Relaxed structures: ZrMn6GaGe5

In ZrMn6GaGe5, every Ge atom was replaced by Si or Pb. Each began in the structure of ZrMn6GaGe5, and the atoms and the lattice relaxed within its symmetry.

ZrMn6GaGe5 (P-6m2), spin-polarized, relaxed in HSE06 (doubtful):
{"group": "P-6m2", "cell": {"a": 5.446, "c": 8.426}, "sites": [["Ga", "1b", 0, 0, 0.5], ["Ge", "1a", 0, 0, 0], ["Ge", "1c", "1/3", "2/3", 0], ["Ge", "1d", "1/3", "2/3", 0.5], ["Ge", "2i", "2/3", "1/3", 0.338], ["Mn", "6n", 0.1666, 0.3333, 0.2459], ["Zr", "1e", "2/3", "1/3", 0]]}

ZrMn6GaSi5 (P-6m2), spin-polarized, relaxed in HSE06 (doubtful):
{"group": "P-6m2", "cell": {"a": 5.296, "c": 8.161}, "sites": [["Ga", "1b", 0, 0, 0.5], ["Mn", "6n", 0.1674, 0.3348, 0.2446], ["Si", "1a", 0, 0, 0], ["Si", "1c", "1/3", "2/3", 0], ["Si", "1d", "1/3", "2/3", 0.5], ["Si", "2i", "2/3", "1/3", 0.3461], ["Zr", "1e", "2/3", "1/3", 0]]}

ZrMn6GaPb5 (P-6m2), held on the lattice of ZrMn6GaGe5, spin-polarized, relaxed in PBEsol:
{"group": "P-6m2", "cell": {"a": 5.033, "c": 8.068}, "sites": [["Ga", "1b", 0, 0, 0.5], ["Mn", "6n", 0.1627, 0.3253, 0.2526], ["Pb", "1a", 0, 0, 0], ["Pb", "1c", "1/3", "2/3", 0], ["Pb", "1d", "1/3", "2/3", 0.5], ["Pb", "2i", "2/3", "1/3", 0.3331], ["Zr", "1e", "2/3", "1/3", 0]]}

ZrMn6GaPb5 (P-6m2), held on the lattice of ZrMn6GaGe5, spin-polarized, relaxed in HSE06 (doubtful):
{"group": "P-6m2", "cell": {"a": 5.447, "c": 8.425}, "sites": [["Ga", "1b", 0, 0, 0.5], ["Mn", "6n", 0.1633, 0.3266, 0.2528], ["Pb", "1a", 0, 0, 0], ["Pb", "1c", "1/3", "2/3", 0], ["Pb", "1d", "1/3", "2/3", 0.5], ["Pb", "2i", "2/3", "1/3", 0.3334], ["Zr", "1e", "2/3", "1/3", 0]]}
